Relaxed point defects in YLa3O6 (Ia-3)

Each is one defect in a periodic cell, named by the atoms that it adds and removes. Nearby atoms may have rearranged, and its site needn't be the most stable one. Unless it was free, the lattice is the bulk crystal's, which may come from another functional.

Y in place of one O atom (La24O47Y9, charge +5), loosely relaxed in r2SCAN:
80
Lattice="0 0 -11.191 0 11.191 0 11.191 0 0" pbc="T T T"
La 8.326 5.966 -11.185
La 5.541 2.807 -10.825
La 11.167 8.403 -10.837
O 7.257 4.191 -9.875
O 1.71 7.054 -9.904
O 9.799 1.728 -9.813
O 1.272 3.911 -9.795
O 4.43 9.683 -9.778
O 9.278 9.812 -9.756
O 3.677 1.461 -9.749
O 6.908 7.505 -9.707
La 6.855 9.905 -9.665
O 4.198 4.403 -9.474
O 6.694 1.119 -9.359
O 9.812 6.839 -9.439
O 1.328 10.018 -9.4
Y 2.849 3.099 -8.449
La 0.32 5.593 -8.37
La 5.908 5.651 -8.363
La 10.639 11.121 -8.44
Y 8.318 2.837 -8.338
Y 2.716 8.426 -8.344
Y 4.753 0.301 -8.242
Y 8.633 8.079 -8.079
O 6.931 9.893 -7.391
O 9.703 4.324 -7.3
O 4.165 6.963 -7.331
O 6.78 3.853 -6.977
O 1.241 7.351 -6.977
O 9.538 1.375 -6.871
O 3.933 1.79 -6.903
O 1.61 4.136 -6.866
O 9.888 9.463 -6.913
O 3.787 9.962 -6.91
O 7.257 6.964 -6.796
La 5.508 8.455 -5.934
La 11.04 2.902 -5.804
La 2.743 5.957 -5.59
La 8.294 5.258 -5.533
La 8.334 10.876 -5.53
La 2.845 0.29 -5.315
La 5.534 2.805 -5.232
La 11.141 8.388 -5.181
O 7.276 1.408 -4.282
O 1.255 1.697 -4.293
O 3.816 4.204 -4.317
O 9.367 7.011 -4.258
O 1.656 9.797 -4.267
O 9.845 3.928 -4.188
O 4.223 7.344 -4.247
O 6.819 9.516 -4.169
O 6.89 4.292 -3.879
O 1.314 6.873 -3.879
O 4.194 1.292 -3.772
O 9.725 9.929 -3.811
La 5.166 5.558 -2.859
La 0.301 0.013 -2.788
Y 2.745 2.846 -2.772
Y 8.324 2.897 -2.811
La 10.78 5.658 -2.75
Y 2.683 8.375 -2.831
Y 8.336 8.4 -2.779
La 5.919 0.02 -2.738
O 9.821 1.428 -1.83
O 4.14 9.854 -1.763
O 1.325 4.326 -1.726
O 6.867 6.898 -1.72
O 4.248 3.859 -1.359
O 3.711 6.936 -1.396
O 1.684 1.411 -1.291
O 6.911 1.8 -1.34
O 9.41 4.268 -1.261
O 9.812 7.372 -1.323
O 1.233 9.492 -1.336
O 7.216 9.861 -1.082
La 5.338 8.254 -0.557
La 0.001 2.881 -0.347
La 8.525 0.579 -0.24
La 2.725 5.289 -0.041
La 2.738 10.892 -0.015

Y in place of one O atom (La24O47Y9, charge -1, atomic moments summing to 0.9 μB), loosely relaxed in r2SCAN:
80
Lattice="0 0 -11.191 0 11.191 0 11.191 0 0" pbc="T T T"
La 5.69 2.915 -11.156
La 8.349 0.317 -11.143
La 2.862 5.296 -11.129
La 11.173 8.39 -10.892
O 1.651 6.958 -9.907
O 6.985 7.557 -9.852
O 4.142 9.191 -9.907
O 9.493 9.834 -9.892
O 9.944 1.727 -9.782
O 1.193 3.928 -9.808
O 7.357 4.195 -9.736
O 3.939 1.386 -9.463
O 9.781 6.866 -9.517
O 1.373 9.916 -9.499
O 6.99 1.395 -9.21
O 4.189 4.152 -9.194
La 5.912 5.853 -8.576
La 5.366 10.749 -8.619
Y 2.458 2.83 -8.408
Y 8.602 2.836 -8.387
La 0.255 5.647 -8.382
Y 2.719 8.351 -8.406
Y 8.47 8.373 -8.398
La 10.878 11.159 -8.374
Y 5.471 2.623 -8.169
O 7.022 9.769 -7.363
O 4.192 6.905 -7.346
O 1.399 1.252 -7.229
O 9.778 4.342 -7.238
O 1.255 7.299 -6.986
O 9.923 9.481 -6.992
O 3.835 9.766 -6.973
O 9.532 1.396 -6.865
O 6.807 3.777 -6.916
O 1.553 4.228 -6.869
O 7.319 6.948 -6.927
La 5.582 8.378 -5.913
La 11.174 2.785 -5.833
La 2.865 0.29 -5.59
La 8.338 5.27 -5.567
La 2.825 5.866 -5.628
La 8.307 10.908 -5.644
La 11.186 8.404 -5.277
La 5.614 2.796 -4.901
O 9.477 6.983 -4.356
O 1.738 9.825 -4.351
O 7.419 1.378 -4.173
O 1.28 1.682 -4.183
O 9.92 3.911 -4.18
O 3.8 4.228 -4.194
O 4.304 7.303 -4.245
O 6.881 9.464 -4.239
O 1.369 6.869 -3.939
O 9.824 9.944 -3.933
O 4.197 1.286 -3.759
O 7.012 4.333 -3.782
Y 2.785 8.363 -2.855
Y 8.415 8.438 -2.854
Y 2.719 2.796 -2.773
Y 8.48 2.806 -2.765
La 10.867 5.64 -2.788
La 0.335 11.166 -2.796
La 5.227 5.609 -2.701
La 5.963 11.147 -2.721
O 6.987 6.996 -1.893
O 4.196 9.816 -1.844
O 9.838 1.278 -1.69
O 1.354 4.316 -1.709
O 7.004 1.82 -1.398
O 4.176 3.747 -1.384
O 3.674 6.945 -1.398
O 9.887 7.342 -1.413
O 1.318 9.472 -1.391
O 7.486 9.841 -1.367
O 9.482 4.238 -1.257
O 1.729 1.36 -1.223
La 11.185 2.813 -0.363
La 5.573 8.338 -0.427
La 8.285 5.938 -0.089
La 2.86 10.826 -0.041

Y in place of one O atom (La24O47Y9, charge +2, atomic moments summing to 0.3 μB), loosely relaxed in r2SCAN:
80
Lattice="0 0 -11.191 0 11.191 0 11.191 0 0" pbc="T T T"
La 8.372 0.305 -11.163
La 2.766 5.271 -11.163
La 11.172 8.402 -10.871
O 7.113 4.146 -9.862
O 1.661 6.953 -9.902
O 4.18 9.193 -9.875
O 9.457 9.814 -9.882
O 9.926 1.718 -9.796
O 1.167 3.922 -9.823
O 6.912 7.421 -9.84
O 3.95 1.406 -9.501
O 9.765 6.866 -9.499
O 1.373 9.909 -9.482
O 6.969 1.38 -9.225
O 4.165 4.211 -9.248
La 5.332 10.741 -8.592
La 5.908 5.852 -8.461
Y 2.417 2.827 -8.431
Y 8.605 2.804 -8.41
La 0.257 5.655 -8.363
Y 2.703 8.358 -8.386
Y 8.451 8.377 -8.382
La 10.861 11.144 -8.371
Y 5.477 2.684 -8.292
O 9.756 4.327 -7.281
O 4.176 6.914 -7.318
O 7.004 9.788 -7.335
O 1.39 1.25 -7.24
O 1.253 7.303 -6.967
O 9.91 9.456 -6.979
O 9.493 1.396 -6.89
O 6.738 3.821 -6.949
O 1.579 4.21 -6.881
O 7.29 6.945 -6.891
O 3.861 9.804 -6.944
La 11.163 2.776 -5.852
La 5.566 8.39 -5.885
La 2.815 0.282 -5.554
La 8.361 5.257 -5.562
La 2.781 5.89 -5.612
La 8.354 10.857 -5.614
La 11.181 8.384 -5.242
La 5.636 2.806 -4.931
O 9.461 6.957 -4.326
O 1.751 9.806 -4.319
O 7.386 1.369 -4.23
O 1.287 1.692 -4.178
O 9.915 3.887 -4.19
O 3.835 4.22 -4.231
O 4.285 7.299 -4.216
O 6.881 9.441 -4.216
O 1.374 6.862 -3.885
O 9.816 9.906 -3.891
O 4.202 1.285 -3.809
O 7.011 4.319 -3.787
Y 2.737 2.794 -2.792
Y 8.486 2.777 -2.794
La 5.218 5.647 -2.783
La 10.852 5.612 -2.789
Y 2.778 8.355 -2.8
Y 8.416 8.391 -2.825
La 5.96 11.135 -2.763
La 0.345 11.152 -2.778
O 4.196 9.825 -1.809
O 9.829 1.251 -1.694
O 1.381 4.318 -1.687
O 6.981 6.883 -1.744
O 6.985 1.771 -1.436
O 4.263 3.863 -1.385
O 9.884 7.304 -1.38
O 1.314 9.456 -1.37
O 9.463 4.203 -1.258
O 3.839 6.935 -1.282
O 7.429 9.807 -1.35
O 1.772 1.373 -1.236
La 11.176 2.775 -0.381
La 5.62 8.419 -0.429
La 5.597 2.716 -0.008
La 8.365 5.926 -0.031
La 2.836 10.81 -0.026

Y in place of one O atom (La24O47Y9, charge +4, atomic moments summing to 0.3 μB), loosely relaxed in r2SCAN:
80
Lattice="0 0 -11.191 0 11.191 0 11.191 0 0" pbc="T T T"
La 8.322 5.963 -11.186
La 2.734 10.883 -11.187
La 5.527 2.798 -10.815
La 11.163 8.402 -10.837
O 7.24 4.196 -9.88
O 1.714 7.045 -9.895
O 3.709 1.433 -9.755
O 9.795 1.734 -9.82
O 1.264 3.916 -9.792
O 4.434 9.661 -9.78
O 9.271 9.792 -9.767
O 6.903 7.49 -9.709
La 6.875 9.89 -9.676
O 6.712 1.104 -9.379
O 4.172 4.361 -9.445
O 9.811 6.831 -9.436
O 1.309 9.971 -9.442
Y 2.792 3.012 -8.415
La 0.332 5.593 -8.363
La 5.89 5.629 -8.357
La 10.681 11.16 -8.411
Y 8.323 2.833 -8.336
Y 2.713 8.436 -8.344
Y 4.792 0.283 -8.239
Y 8.638 8.078 -8.081
O 6.918 9.896 -7.398
O 9.716 4.32 -7.314
O 4.161 6.967 -7.329
O 6.797 3.866 -6.971
O 1.242 7.371 -6.973
O 9.45 1.387 -6.88
O 4.065 1.806 -6.911
O 1.628 4.174 -6.851
O 9.877 9.466 -6.909
O 3.797 9.959 -6.908
O 7.257 6.96 -6.799
La 5.504 8.462 -5.935
La 11.075 2.863 -5.844
La 2.741 5.964 -5.586
La 8.313 5.247 -5.541
La 8.328 10.882 -5.538
La 2.773 0.341 -5.414
La 5.539 2.805 -5.224
La 11.145 8.412 -5.18
O 7.272 1.404 -4.27
O 3.817 4.217 -4.309
O 9.372 7.018 -4.265
O 1.668 9.822 -4.274
O 1.248 1.747 -4.216
O 9.849 3.915 -4.194
O 4.229 7.349 -4.241
O 6.815 9.516 -4.171
O 6.902 4.306 -3.87
O 1.312 6.889 -3.877
O 4.174 1.307 -3.798
O 9.725 9.939 -3.807
La 5.165 5.561 -2.851
La 0.314 0.027 -2.786
La 5.889 0.028 -2.754
Y 2.741 2.838 -2.774
Y 8.331 2.896 -2.816
La 10.782 5.649 -2.762
Y 2.686 8.394 -2.836
Y 8.333 8.404 -2.784
O 9.824 1.429 -1.822
O 4.135 9.859 -1.752
O 1.325 4.335 -1.713
O 6.866 6.9 -1.717
O 4.256 3.864 -1.351
O 3.702 6.937 -1.39
O 1.689 1.412 -1.263
O 6.904 1.795 -1.345
O 9.408 4.269 -1.262
O 9.804 7.365 -1.333
O 1.231 9.488 -1.345
O 7.205 9.86 -1.094
La 5.329 8.254 -0.555
La 0.001 2.885 -0.337
La 8.521 0.576 -0.24
La 2.73 5.275 -0.016

Y in place of one O atom (La24O47Y9, charge -2, atomic moments summing to 0.4 μB), relaxed in r2SCAN:
80
Lattice="0 0 -11.191 0 11.191 0 11.191 0 0" pbc="T T T"
La 8.342 0.317 -11.145
La 5.691 2.903 -11.124
La 2.862 5.292 -11.112
La 11.175 8.394 -10.9
O 1.643 6.968 -9.914
O 4.134 9.196 -9.922
O 9.486 9.831 -9.897
O 9.935 1.717 -9.785
O 1.182 3.956 -9.805
O 7.41 4.211 -9.781
O 6.977 7.543 -9.843
O 3.92 1.376 -9.453
O 9.779 6.874 -9.528
O 1.365 9.926 -9.512
O 6.976 1.397 -9.198
O 4.194 4.136 -9.239
La 5.907 5.822 -8.551
La 5.381 10.762 -8.626
Y 2.454 2.822 -8.385
Y 8.576 2.839 -8.384
La 0.245 5.651 -8.379
Y 2.717 8.363 -8.414
Y 8.465 8.362 -8.398
La 10.869 11.159 -8.375
Y 5.423 2.632 -8.098
O 4.199 6.937 -7.379
O 7.025 9.757 -7.38
O 1.387 1.251 -7.226
O 9.77 4.344 -7.237
O 6.873 3.759 -6.96
O 1.263 7.301 -6.994
O 9.927 9.471 -6.998
O 3.803 9.775 -6.99
O 9.53 1.388 -6.87
O 1.496 4.241 -6.864
O 7.32 6.944 -6.925
La 5.567 8.404 -5.918
La 11.163 2.779 -5.832
La 2.86 5.817 -5.667
La 2.896 0.311 -5.595
La 8.334 5.266 -5.567
La 8.293 10.91 -5.649
La 0.016 8.4 -5.282
La 5.58 2.798 -4.897
O 9.489 6.977 -4.365
O 1.749 9.829 -4.351
O 4.311 7.301 -4.255
O 7.456 1.368 -4.172
O 1.278 1.694 -4.171
O 9.914 3.909 -4.178
O 6.902 9.437 -4.242
O 3.779 4.249 -4.135
O 1.379 6.861 -3.942
O 9.836 9.941 -3.935
O 6.995 4.328 -3.785
O 4.196 1.316 -3.7
Y 2.793 8.355 -2.866
Y 8.426 8.434 -2.861
Y 8.474 2.801 -2.767
La 10.879 5.635 -2.796
La 0.342 11.17 -2.801
Y 2.713 2.806 -2.75
La 5.22 5.609 -2.691
La 5.97 11.148 -2.741
O 6.991 6.998 -1.898
O 4.211 9.809 -1.859
O 9.839 1.277 -1.688
O 1.35 4.322 -1.686
O 7.003 1.823 -1.396
O 3.676 6.946 -1.395
O 9.904 7.339 -1.425
O 1.327 9.474 -1.396
O 7.498 9.839 -1.374
O 4.175 3.74 -1.348
O 9.487 4.238 -1.265
O 1.719 1.362 -1.21
La 5.58 8.342 -0.42
La 11.178 2.816 -0.346
La 8.283 5.931 -0.088
La 2.868 10.832 -0.042
